Relaxed structures from a DFT study of a vacancy of Mo in free-standing monolayer MoS2 (2H) under 2% biaxial tension

They can include metastable forms and reference structures, such as a clean host or a free molecule. Learned potentials proposed many of the starting structures, and made any amorphous part.

A slab (Mo35S72, charge -1, net moment 1 μB), relaxed in r2SCAN+rVV10:
107
Lattice="19.4144 0 0 -9.7072 16.8134 0 0 0 19" pbc="T T F"
S -6.459 13.056 7.943
S -4.83 15.88 7.943
S 16.259 1.822 7.991
S 3.243 1.91 7.964
S 6.49 1.871 7.971
S 9.728 1.866 7.965
S 12.975 1.858 7.966
S 0.049 2.055 7.961
S 14.586 4.648 7.966
S -1.61 4.733 7.968
S 4.871 4.69 7.965
S 8.107 4.667 7.965
S 11.346 4.658 7.966
S 1.645 4.767 7.961
S -3.234 7.488 7.962
S -0.002 7.516 7.956
S 3.238 7.505 7.957
S 6.477 7.47 7.966
S 9.719 7.46 7.965
S 12.955 7.456 7.965
S -4.847 10.266 7.96
S -1.627 10.289 7.96
S 1.6 10.286 7.96
S 4.826 10.257 7.957
S 8.081 10.251 7.965
S 11.332 10.258 7.971
S 6.4 13.005 7.961
S -3.245 13.082 7.97
S -0.016 13.078 7.96
S 3.198 13.058 7.957
S 9.675 13.051 7.965
S 7.951 15.743 7.96
S 4.804 15.841 7.969
S -1.607 15.878 7.959
S 1.606 15.87 7.961
S -8.398 16.057 8.479
Mo 3.364 0.054 9.499
Mo 4.87 2.825 9.5
Mo 8.111 2.801 9.5
Mo 11.351 2.792 9.501
Mo 14.606 2.777 9.501
Mo -1.54 2.869 9.503
Mo 1.636 2.917 9.5
Mo -3.235 5.63 9.501
Mo 6.488 5.606 9.501
Mo 9.726 5.594 9.501
Mo 12.965 5.587 9.501
Mo 0.012 5.672 9.501
Mo 3.261 5.661 9.501
Mo -4.848 8.407 9.501
Mo -1.62 8.43 9.501
Mo 1.613 8.432 9.501
Mo 4.849 8.409 9.501
Mo 8.096 8.392 9.501
Mo 11.337 8.39 9.501
Mo -6.452 11.194 9.5
Mo -3.241 11.209 9.5
Mo -0.015 11.218 9.501
Mo 3.212 11.201 9.501
Mo 6.435 11.159 9.501
Mo 9.696 11.185 9.501
Mo 7.998 13.939 9.5
Mo 11.345 13.873 9.5
Mo -4.868 14.02 9.5
Mo -1.621 14.016 9.5
Mo 1.597 14.002 9.501
Mo 4.801 13.967 9.501
Mo 6.451 16.714 9.502
Mo -3.214 16.805 9.5
Mo 0.002 16.809 9.5
Mo 3.214 16.8 9.501
S -8.4 16.059 10.516
S 16.258 1.822 11.013
S 3.243 1.909 11.036
S 6.489 1.871 11.03
S 9.727 1.866 11.036
S 12.975 1.858 11.036
S 0.048 2.056 11.043
S 14.586 4.648 11.036
S -1.609 4.734 11.034
S 4.871 4.689 11.037
S 8.107 4.667 11.036
S 11.346 4.658 11.036
S 1.645 4.767 11.041
S -3.234 7.488 11.04
S -0.002 7.515 11.045
S 3.238 7.505 11.044
S 6.477 7.47 11.036
S 9.72 7.46 11.036
S 12.955 7.457 11.036
S -4.847 10.266 11.041
S -1.627 10.289 11.041
S 1.599 10.285 11.041
S 4.826 10.257 11.044
S 8.082 10.251 11.037
S 11.332 10.259 11.03
S 6.401 13.005 11.041
S -3.245 13.083 11.03
S -0.017 13.078 11.041
S 3.197 13.057 11.045
S 9.675 13.052 11.035
S 7.95 15.743 11.043
S 4.803 15.841 11.034
S -1.607 15.878 11.041
S 1.605 15.87 11.04
S -6.459 13.056 11.057
S -4.83 15.88 11.056

A slab (Mo35S72, charge -1, net moment 1 μB), relaxed in r2SCAN+rVV10:
107
Lattice="19.4144 0 0 -9.7072 16.8134 0 0 0 19" pbc="T T F"
S 7.905 15.776 7.933
S 16.232 1.828 7.994
S 3.211 1.853 7.991
S 6.471 1.872 7.975
S 9.711 1.873 7.975
S 12.957 1.87 7.974
S -0.003 1.997 7.969
S -1.619 4.732 7.972
S 1.629 4.719 7.978
S 4.856 4.669 7.975
S 8.094 4.673 7.973
S 11.331 4.672 7.973
S 14.571 4.661 7.972
S -3.236 7.489 7.969
S 0.002 7.5 7.964
S 3.238 7.485 7.968
S 6.478 7.474 7.974
S 9.711 7.477 7.973
S 12.944 7.473 7.975
S -4.84 10.267 7.97
S -1.613 10.278 7.967
S 1.61 10.275 7.967
S 4.838 10.26 7.967
S 8.099 10.287 7.974
S 11.322 10.289 7.974
S -6.418 13.044 7.974
S 6.409 13.031 7.973
S -3.211 13.065 7.965
S -0.004 13.071 7.968
S 3.2 13.057 7.963
S 9.698 13.146 7.997
S -7.98 15.809 7.969
S 4.78 15.849 7.973
S -4.807 15.865 7.979
S -1.605 15.875 7.969
S 1.597 15.873 7.968
Mo 6.503 -0.001 9.509
Mo 4.847 2.799 9.511
Mo 8.092 2.806 9.509
Mo 11.334 2.804 9.509
Mo 14.588 2.791 9.507
Mo -1.542 2.866 9.507
Mo 1.598 2.85 9.514
Mo -3.244 5.631 9.508
Mo 3.251 5.633 9.509
Mo 6.476 5.605 9.509
Mo 9.713 5.608 9.508
Mo 12.95 5.601 9.508
Mo 0.003 5.655 9.509
Mo -4.849 8.41 9.509
Mo -1.615 8.421 9.508
Mo 1.617 8.418 9.508
Mo 4.851 8.406 9.508
Mo 8.095 8.414 9.508
Mo 11.326 8.415 9.508
Mo -6.452 11.188 9.51
Mo -3.222 11.205 9.509
Mo -0.002 11.208 9.508
Mo 3.219 11.2 9.508
Mo 6.449 11.179 9.507
Mo 9.711 11.239 9.508
Mo -7.995 14.046 9.507
Mo -4.808 13.989 9.51
Mo -1.608 14.005 9.509
Mo 1.601 14.002 9.508
Mo 4.796 13.978 9.507
Mo 7.99 14.015 9.508
Mo 6.425 16.728 9.501
Mo -6.439 16.773 9.518
Mo -0.002 16.812 9.509
Mo 3.199 16.809 9.508
S 16.234 1.825 11.016
S 3.214 1.856 11.038
S 6.473 1.871 11.045
S 9.712 1.873 11.043
S 12.958 1.871 11.042
S -1.62 4.732 11.043
S 1.629 4.723 11.042
S 4.857 4.671 11.045
S 8.095 4.674 11.044
S 11.331 4.672 11.044
S 14.572 4.661 11.043
S -3.236 7.488 11.047
S 3.238 7.487 11.048
S 6.478 7.475 11.042
S 9.711 7.478 11.043
S 12.944 7.473 11.042
S -4.84 10.267 11.048
S -1.613 10.277 11.049
S 1.611 10.275 11.048
S 4.838 10.261 11.047
S 8.099 10.287 11.041
S 11.321 10.289 11.044
S -6.419 13.045 11.045
S 6.409 13.03 11.04
S -0.004 13.071 11.049
S 9.699 13.147 11.018
S -4.801 15.862 11.043
S -1.605 15.875 11.049
S 1.598 15.873 11.049
S 4.785 15.85 11.039
S -0.003 2.007 11.059
S 0.002 7.501 11.052
S -3.21 13.064 11.053
S 3.201 13.057 11.053
S -7.965 15.809 11.062
S 7.92 15.779 11.067

A slab (Mo35S72, charge -1, net moment 1 μB), relaxed in r2SCAN+rVV10:
107
Lattice="19.4144 0 0 -9.7072 16.8134 0 0 0 19" pbc="T T F"
S 3.317 1.914 7.938
S -1.636 4.74 7.93
S 1.646 4.722 7.941
S -6.425 13.026 7.932
S -4.796 15.876 7.941
S 16.148 1.844 7.966
S 6.514 1.869 7.97
S 9.719 1.866 7.963
S 12.93 1.861 7.961
S 4.877 4.704 7.97
S 8.105 4.677 7.963
S 11.332 4.672 7.965
S 14.56 4.676 7.971
S -3.238 7.496 7.955
S 0.002 7.481 7.97
S 3.239 7.499 7.954
S 6.477 7.481 7.964
S 9.713 7.474 7.965
S 12.946 7.472 7.963
S -4.834 10.259 7.955
S -1.618 10.274 7.959
S 1.604 10.272 7.959
S 4.83 10.263 7.958
S 8.077 10.262 7.962
S 11.332 10.267 7.972
S 6.412 13.029 7.963
S -3.229 13.073 7.97
S -0.009 13.065 7.959
S 3.201 13.055 7.956
S 9.673 13.052 7.963
S 4.783 15.846 7.962
S 7.962 15.802 7.985
S -1.594 15.867 7.954
S 1.598 15.862 7.958
S -0.012 1.679 8.474
S -8.261 15.963 8.473
Mo 3.426 0.08 9.5
Mo 4.902 2.828 9.5
Mo 8.115 2.808 9.5
Mo 11.328 2.801 9.5
Mo 14.54 2.791 9.5
Mo 1.785 2.927 9.5
Mo 17.651 2.965 9.5
Mo 0.006 5.611 9.5
Mo 6.492 5.621 9.5
Mo 9.717 5.608 9.5
Mo 12.945 5.608 9.5
Mo -3.237 5.651 9.5
Mo 3.245 5.656 9.5
Mo -4.848 8.409 9.5
Mo -1.622 8.417 9.5
Mo 1.621 8.416 9.5
Mo 4.848 8.41 9.5
Mo 8.092 8.406 9.5
Mo 11.332 8.402 9.5
Mo -6.43 11.183 9.5
Mo -3.229 11.198 9.5
Mo -0.008 11.203 9.5
Mo 3.213 11.197 9.5
Mo 6.437 11.174 9.5
Mo 9.689 11.191 9.5
Mo 11.384 13.802 9.5
Mo -4.847 14.011 9.5
Mo -1.608 14.007 9.5
Mo 1.598 13.995 9.5
Mo 4.799 13.978 9.5
Mo 8.011 13.964 9.5
Mo -3.186 16.794 9.5
Mo 0.001 16.804 9.5
Mo 3.191 16.798 9.5
Mo 6.396 16.754 9.5
S -0.012 1.68 10.528
S -8.262 15.963 10.527
S 16.148 1.844 11.033
S 6.514 1.869 11.03
S 9.72 1.866 11.036
S 12.93 1.861 11.038
S 4.877 4.705 11.031
S 8.105 4.677 11.036
S 11.332 4.671 11.035
S 14.56 4.676 11.028
S -3.238 7.496 11.044
S 0.002 7.481 11.03
S 3.239 7.499 11.045
S 6.477 7.481 11.036
S 9.713 7.473 11.035
S 12.946 7.472 11.037
S -4.834 10.259 11.045
S -1.617 10.274 11.041
S 1.604 10.272 11.04
S 4.83 10.263 11.042
S 8.077 10.262 11.038
S 11.332 10.267 11.028
S 6.412 13.029 11.037
S -3.229 13.073 11.03
S -0.008 13.065 11.04
S 3.201 13.055 11.043
S 9.673 13.052 11.038
S 4.782 15.846 11.038
S 7.961 15.802 11.016
S -1.593 15.867 11.045
S 1.598 15.862 11.041
S 3.317 1.914 11.062
S -1.636 4.741 11.07
S 1.646 4.723 11.059
S -6.424 13.026 11.068
S -4.795 15.876 11.059

A slab (Mo35S72, charge -1, net moment 3 μB), relaxed in r2SCAN+rVV10:
107
Lattice="19.4144 0 0 -9.7072 16.8134 0 0 0 19" pbc="T T F"
S -6.424 13.037 7.932
S -4.795 15.856 7.93
S 16.229 1.836 7.988
S 3.209 1.886 7.979
S 6.478 1.869 7.968
S 9.718 1.869 7.965
S 12.96 1.862 7.969
S 0.025 2.048 7.955
S -1.622 4.734 7.965
S 4.861 4.678 7.962
S 8.098 4.668 7.964
S 11.335 4.664 7.965
S 14.573 4.658 7.968
S 1.63 4.764 7.958
S -3.237 7.488 7.96
S -0.004 7.515 7.954
S 3.237 7.5 7.958
S 6.475 7.471 7.964
S 9.713 7.467 7.965
S 12.947 7.463 7.965
S -4.842 10.259 7.959
S -1.62 10.283 7.957
S 1.604 10.284 7.958
S 4.831 10.261 7.96
S 8.086 10.265 7.966
S 11.326 10.269 7.971
S 6.397 13.021 7.965
S -3.223 13.069 7.967
S -0.008 13.075 7.958
S 3.198 13.06 7.958
S 9.675 13.09 7.984
S 4.798 15.849 7.971
S 7.947 15.768 7.964
S -1.598 15.876 7.958
S 1.604 15.871 7.961
S -8.35 16.028 8.472
Mo 4.855 2.815 9.499
Mo 8.099 2.801 9.499
Mo 11.337 2.798 9.501
Mo 14.586 2.787 9.503
Mo -1.585 2.877 9.501
Mo 1.587 2.923 9.5
Mo -3.242 5.636 9.501
Mo 6.478 5.605 9.498
Mo 9.715 5.599 9.5
Mo 12.952 5.595 9.501
Mo 0.003 5.672 9.498
Mo 3.254 5.651 9.498
Mo -4.85 8.405 9.5
Mo -1.621 8.428 9.499
Mo 1.613 8.43 9.498
Mo 4.849 8.409 9.499
Mo 8.091 8.4 9.5
Mo 11.331 8.398 9.5
Mo -6.446 11.188 9.501
Mo -3.231 11.201 9.499
Mo -0.009 11.214 9.499
Mo 3.213 11.201 9.501
Mo 6.44 11.17 9.503
Mo 9.696 11.201 9.503
Mo -8.001 13.863 9.502
Mo -4.84 14.003 9.5
Mo -1.609 14.01 9.499
Mo 1.598 14.002 9.501
Mo 4.796 13.974 9.505
Mo 7.969 13.977 9.509
Mo 6.423 16.747 9.508
Mo -6.299 16.81 9.5
Mo -3.205 16.801 9.498
Mo 0.003 16.81 9.5
Mo 3.205 16.803 9.503
S -8.349 16.03 10.528
S 16.23 1.84 11.021
S 3.21 1.889 11.02
S 6.478 1.869 11.029
S 9.717 1.869 11.035
S 12.957 1.864 11.037
S 0.027 2.051 11.048
S -1.62 4.736 11.036
S 4.86 4.679 11.035
S 8.097 4.668 11.034
S 11.334 4.665 11.036
S 14.573 4.66 11.036
S 1.63 4.766 11.039
S -3.236 7.49 11.04
S -0.004 7.515 11.043
S 3.237 7.499 11.039
S 6.473 7.47 11.035
S 9.712 7.466 11.035
S 12.948 7.463 11.036
S -4.841 10.259 11.041
S -1.62 10.283 11.041
S 1.603 10.282 11.041
S 4.83 10.259 11.042
S 8.085 10.263 11.038
S 11.328 10.267 11.032
S 6.394 13.017 11.046
S -3.222 13.069 11.031
S -0.009 13.074 11.041
S 3.195 13.058 11.047
S 9.679 13.088 11.025
S 4.794 15.849 11.041
S -1.599 15.876 11.04
S 1.601 15.871 11.042
S -6.421 13.037 11.07
S 7.942 15.763 11.059
S -4.793 15.856 11.068

A slab (Mo35S72, charge -1, net moment 1 μB), relaxed in HSE06:
107
Lattice="19.28 0 0 -9.64 16.697 0 0 0 19" pbc="T T F"
S 7.828 15.653 7.937
S 3.191 1.841 7.996
S 16.124 1.811 8.002
S 6.428 1.859 7.981
S 9.644 1.859 7.98
S 12.868 1.857 7.98
S -0.003 2.009 7.968
S 4.824 4.638 7.981
S 8.039 4.641 7.979
S 11.252 4.639 7.979
S 14.469 4.629 7.978
S -1.608 4.709 7.975
S 1.619 4.695 7.981
S -3.215 7.438 7.975
S 3.216 7.434 7.973
S 6.433 7.422 7.98
S 9.644 7.425 7.979
S 12.853 7.421 7.98
S 0.001 7.452 7.969
S -4.807 10.195 7.976
S -1.603 10.206 7.973
S 1.597 10.202 7.972
S 4.801 10.187 7.973
S 8.043 10.216 7.98
S 11.243 10.218 7.98
S -6.366 12.949 7.979
S 6.353 12.934 7.977
S -3.186 12.972 7.971
S -0.006 12.979 7.973
S 3.171 12.962 7.967
S 9.63 13.061 8.008
S -7.906 15.689 7.974
S 4.734 15.731 7.976
S -4.766 15.751 7.983
S -1.594 15.764 7.974
S 1.583 15.762 7.973
Mo 1.594 2.843 9.508
Mo 4.816 2.781 9.508
Mo 8.037 2.787 9.507
Mo 11.255 2.784 9.506
Mo 14.487 2.772 9.503
Mo -1.529 2.861 9.503
Mo -3.223 5.594 9.505
Mo 0.003 5.622 9.506
Mo 3.229 5.596 9.507
Mo 6.433 5.567 9.507
Mo 9.645 5.569 9.506
Mo 12.86 5.562 9.505
Mo 4.817 8.347 9.506
Mo -4.816 8.351 9.506
Mo -1.605 8.363 9.506
Mo 1.605 8.361 9.506
Mo 8.039 8.355 9.506
Mo 11.246 8.356 9.506
Mo -6.407 11.109 9.507
Mo -3.2 11.126 9.506
Mo -0.003 11.129 9.506
Mo 3.193 11.12 9.505
Mo 6.401 11.099 9.504
Mo 9.644 11.161 9.506
Mo -7.926 13.942 9.507
Mo -4.77 13.888 9.508
Mo -1.597 13.906 9.506
Mo 1.586 13.903 9.505
Mo 4.752 13.875 9.504
Mo 7.917 13.906 9.507
Mo 6.362 16.602 9.498
Mo -6.38 16.656 9.513
Mo -3.179 16.695 9.507
Mo -0.003 16.695 9.506
Mo 3.173 16.691 9.505
S 3.192 1.843 11.024
S 16.125 1.808 11
S 6.43 1.858 11.034
S 9.645 1.859 11.032
S 12.869 1.857 11.03
S -0.005 2.01 11.044
S 4.824 4.639 11.034
S 8.039 4.641 11.034
S 11.253 4.639 11.033
S 14.47 4.627 11.031
S -1.609 4.707 11.034
S 1.618 4.697 11.032
S -3.215 7.436 11.036
S 3.216 7.436 11.038
S 6.433 7.423 11.032
S 9.643 7.425 11.033
S 12.853 7.421 11.031
S 0.001 7.452 11.042
S -4.806 10.194 11.037
S -1.603 10.206 11.039
S 1.597 10.203 11.038
S 4.802 10.187 11.037
S 8.042 10.216 11.03
S 11.242 10.217 11.033
S -6.367 12.949 11.037
S 6.352 12.932 11.031
S -3.185 12.972 11.043
S -0.005 12.979 11.039
S 3.172 12.963 11.043
S 9.63 13.06 11.005
S -4.761 15.75 11.034
S 4.74 15.733 11.03
S -1.593 15.764 11.039
S 1.584 15.762 11.038
S -7.895 15.687 11.052
S 7.836 15.652 11.063

A slab (Mo35S72, charge -1, net moment 3 μB), relaxed in HSE06:
107
Lattice="19.28 0 0 -9.64 16.697 0 0 0 19" pbc="T T F"
S -6.37 12.941 7.936
S -4.752 15.743 7.936
S 16.118 1.826 7.991
S 3.183 1.874 7.992
S 6.433 1.856 7.976
S 9.65 1.856 7.97
S 12.868 1.851 7.971
S 0.031 2.059 7.954
S 4.828 4.645 7.969
S 8.041 4.636 7.97
S 11.256 4.633 7.969
S 14.471 4.628 7.971
S -1.61 4.707 7.97
S 1.62 4.742 7.963
S -3.214 7.437 7.964
S 3.216 7.449 7.963
S 6.43 7.419 7.97
S 9.646 7.415 7.97
S 12.858 7.412 7.97
S -0.003 7.466 7.96
S -4.805 10.187 7.965
S -1.607 10.212 7.963
S 1.594 10.211 7.963
S 4.797 10.188 7.964
S 8.031 10.194 7.97
S 11.249 10.199 7.977
S 6.344 12.923 7.964
S -3.197 12.977 7.974
S -0.007 12.983 7.963
S 3.173 12.967 7.96
S 9.608 13.004 7.992
S 7.873 15.641 7.954
S 4.759 15.738 7.97
S -1.584 15.765 7.965
S 1.593 15.761 7.964
S -8.284 15.914 8.479
Mo 4.822 2.796 9.498
Mo 8.043 2.782 9.497
Mo 11.258 2.78 9.497
Mo 14.484 2.769 9.497
Mo -1.577 2.865 9.498
Mo 1.573 2.919 9.499
Mo -3.22 5.599 9.497
Mo 0.004 5.639 9.497
Mo 3.233 5.614 9.497
Mo 6.434 5.567 9.497
Mo 9.648 5.561 9.497
Mo 12.862 5.557 9.497
Mo -4.815 8.346 9.497
Mo 8.036 8.342 9.497
Mo 11.252 8.341 9.497
Mo -1.608 8.37 9.497
Mo 1.603 8.372 9.497
Mo 4.817 8.35 9.497
Mo -6.397 11.108 9.499
Mo -3.206 11.122 9.497
Mo -0.007 11.136 9.497
Mo 3.191 11.123 9.497
Mo 6.395 11.091 9.498
Mo 9.63 11.123 9.499
Mo -7.93 13.765 9.502
Mo -4.8 13.902 9.5
Mo -1.595 13.912 9.497
Mo 1.587 13.905 9.497
Mo 4.759 13.875 9.497
Mo 7.899 13.876 9.5
Mo 6.371 16.63 9.497
Mo -6.246 16.682 9.502
Mo -3.178 16.683 9.498
Mo 0.005 16.694 9.497
Mo 3.182 16.687 9.497
S -8.286 15.915 10.52
S 16.117 1.826 11.004
S 3.183 1.877 11.008
S 6.434 1.856 11.02
S 9.65 1.856 11.024
S 12.868 1.851 11.023
S 0.03 2.058 11.042
S 4.828 4.646 11.026
S 8.042 4.636 11.024
S 11.256 4.633 11.024
S 14.471 4.628 11.023
S -1.61 4.707 11.025
S 1.62 4.743 11.032
S -3.213 7.437 11.029
S 3.216 7.449 11.03
S 6.43 7.419 11.024
S 9.646 7.415 11.024
S 12.858 7.412 11.024
S -0.003 7.466 11.034
S -4.804 10.186 11.031
S -1.606 10.211 11.031
S 1.594 10.211 11.031
S 4.797 10.187 11.03
S 8.03 10.193 11.026
S 11.249 10.197 11.02
S 6.342 12.922 11.033
S -3.194 12.976 11.023
S -0.006 12.983 11.031
S 3.173 12.967 11.034
S 9.605 13.002 11.009
S 7.873 15.642 11.042
S 4.759 15.738 11.025
S -1.583 15.765 11.031
S 1.593 15.761 11.029
S -6.368 12.939 11.064
S -4.749 15.742 11.064

A slab (Mo35S72, charge -1, net moment 1 μB), relaxed in HSE06:
107
Lattice="19.28 0 0 -9.64 16.697 0 0 0 19" pbc="T T F"
S -6.399 12.953 7.946
S -4.777 15.761 7.946
S 12.878 1.848 7.975
S 16.135 1.816 7.998
S 3.209 1.896 7.98
S 6.441 1.858 7.98
S 9.656 1.855 7.974
S 0.045 2.058 7.966
S 8.047 4.636 7.974
S 11.262 4.629 7.974
S 14.479 4.62 7.975
S -1.603 4.706 7.975
S 1.629 4.745 7.967
S 4.833 4.656 7.973
S -3.213 7.437 7.97
S 6.43 7.419 7.974
S 9.648 7.41 7.974
S 12.862 7.407 7.974
S -0.004 7.467 7.964
S 3.214 7.454 7.966
S -4.811 10.191 7.968
S -1.614 10.216 7.968
S 1.588 10.214 7.968
S 4.791 10.186 7.966
S 8.024 10.183 7.973
S 11.251 10.19 7.98
S 6.346 12.914 7.967
S -3.214 12.987 7.978
S -0.014 12.986 7.968
S 3.172 12.967 7.964
S 9.602 12.97 7.98
S 7.88 15.629 7.966
S 4.763 15.732 7.975
S -1.591 15.767 7.968
S 1.593 15.761 7.97
S -8.323 15.936 8.483
Mo 3.359 0.03 9.5
Mo 4.832 2.805 9.501
Mo 8.05 2.783 9.501
Mo 11.267 2.776 9.501
Mo 14.495 2.762 9.502
Mo -1.548 2.86 9.502
Mo 1.608 2.913 9.501
Mo -3.217 5.595 9.501
Mo 0.008 5.639 9.501
Mo 3.236 5.623 9.501
Mo 6.439 5.569 9.501
Mo 9.654 5.558 9.501
Mo 12.869 5.551 9.501
Mo -4.816 8.348 9.501
Mo 8.037 8.336 9.501
Mo 11.255 8.334 9.501
Mo -1.61 8.372 9.501
Mo 1.601 8.375 9.501
Mo 4.814 8.352 9.501
Mo -6.404 11.112 9.5
Mo -3.215 11.128 9.501
Mo -0.014 11.139 9.501
Mo 3.188 11.123 9.501
Mo 6.388 11.083 9.501
Mo 9.626 11.109 9.501
Mo 7.921 13.847 9.501
Mo 11.293 13.773 9.5
Mo -4.823 13.916 9.5
Mo -1.605 13.917 9.501
Mo 1.584 13.905 9.501
Mo 4.761 13.87 9.501
Mo 6.389 16.608 9.502
Mo -3.185 16.687 9.5
Mo 0.003 16.694 9.501
Mo 3.186 16.685 9.501
S -8.326 15.938 10.511
S 12.878 1.847 11.028
S 16.134 1.816 11.006
S 3.209 1.895 11.021
S 6.44 1.858 11.022
S 9.656 1.855 11.028
S 0.045 2.059 11.037
S 8.047 4.636 11.028
S 11.262 4.629 11.029
S 14.479 4.621 11.028
S -1.603 4.707 11.028
S 1.629 4.744 11.035
S 4.833 4.656 11.029
S -3.214 7.437 11.033
S 6.43 7.419 11.028
S 9.649 7.41 11.028
S 12.861 7.407 11.028
S -0.004 7.467 11.038
S 3.214 7.454 11.036
S -4.811 10.192 11.034
S -1.614 10.216 11.034
S 1.588 10.214 11.034
S 4.791 10.186 11.036
S 8.024 10.183 11.029
S 11.251 10.19 11.022
S 6.346 12.914 11.035
S -3.215 12.987 11.023
S -0.015 12.986 11.034
S 3.172 12.967 11.038
S 9.603 12.97 11.021
S 7.879 15.629 11.037
S 4.762 15.732 11.028
S -1.592 15.767 11.034
S 1.592 15.761 11.032
S -6.399 12.954 11.054
S -4.778 15.761 11.054

A slab (Mo35S72, charge -2), relaxed in r2SCAN+rVV10:
107
Lattice="19.4144 0 0 -9.7072 16.8134 0 0 0 19" pbc="T T F"
S 16.292 1.803 8.003
S 3.258 1.927 7.951
S 6.493 1.87 7.971
S 9.732 1.863 7.966
S 12.989 1.852 7.968
S 0.051 2.059 7.966
S 14.599 4.639 7.968
S -1.601 4.747 7.964
S 4.872 4.696 7.965
S 8.111 4.666 7.965
S 11.355 4.654 7.967
S 1.65 4.765 7.961
S -3.234 7.494 7.963
S -0.002 7.522 7.957
S 3.235 7.51 7.956
S 6.476 7.47 7.965
S 9.722 7.457 7.965
S 12.961 7.454 7.966
S 8.077 10.246 7.966
S -4.853 10.276 7.959
S -1.633 10.295 7.96
S 1.594 10.289 7.96
S 4.821 10.258 7.956
S 11.335 10.256 7.972
S 6.406 13.002 7.961
S 9.668 13.029 7.951
S -6.488 13.073 7.952
S -3.261 13.092 7.971
S -0.025 13.081 7.96
S 3.192 13.055 7.957
S 7.95 15.741 7.966
S 4.796 15.827 7.964
S -4.857 15.896 7.952
S -1.618 15.878 7.959
S 1.601 15.867 7.963
S -8.421 16.071 8.482
Mo 3.33 0.096 9.5
Mo 4.876 2.829 9.499
Mo 8.115 2.8 9.499
Mo 11.36 2.786 9.5
Mo 14.622 2.767 9.501
Mo -1.502 2.891 9.501
Mo 1.685 2.914 9.5
Mo -3.228 5.635 9.501
Mo 6.491 5.608 9.499
Mo 9.731 5.591 9.5
Mo 12.975 5.583 9.5
Mo 0.017 5.68 9.501
Mo 3.259 5.669 9.5
Mo -4.849 8.414 9.5
Mo -1.621 8.438 9.501
Mo 1.612 8.437 9.5
Mo 4.845 8.412 9.5
Mo 8.096 8.389 9.499
Mo 11.34 8.386 9.5
Mo -6.457 11.203 9.5
Mo -3.249 11.217 9.5
Mo -0.021 11.222 9.5
Mo 3.207 11.2 9.5
Mo 6.427 11.157 9.5
Mo 9.696 11.177 9.5
Mo 8.027 13.898 9.501
Mo 11.289 13.882 9.5
Mo -4.885 14.03 9.5
Mo -1.631 14.019 9.5
Mo 1.59 13.999 9.5
Mo 4.797 13.96 9.501
Mo 6.453 16.669 9.501
Mo -3.223 16.804 9.499
Mo -0.003 16.806 9.5
Mo 3.214 16.793 9.501
S -8.42 16.071 10.518
S 16.292 1.803 11
S 3.259 1.927 11.049
S 6.493 1.87 11.028
S 9.732 1.863 11.034
S 12.989 1.852 11.033
S 0.051 2.059 11.035
S 14.598 4.639 11.033
S -1.601 4.747 11.038
S 4.873 4.696 11.034
S 8.111 4.666 11.034
S 11.354 4.654 11.033
S 1.651 4.765 11.04
S -3.234 7.494 11.038
S -0.002 7.522 11.044
S 3.235 7.51 11.044
S 6.476 7.47 11.033
S 9.722 7.457 11.034
S 12.96 7.454 11.034
S 8.077 10.246 11.034
S -4.853 10.276 11.042
S -1.633 10.296 11.04
S 1.594 10.289 11.041
S 4.822 10.257 11.044
S 11.335 10.256 11.028
S 6.406 13.002 11.04
S 9.668 13.028 11.049
S -6.488 13.073 11.048
S -3.261 13.092 11.029
S -0.026 13.081 11.04
S 3.192 13.054 11.044
S 7.95 15.74 11.035
S 4.796 15.827 11.038
S -4.857 15.896 11.047
S -1.618 15.879 11.041
S 1.6 15.867 11.038
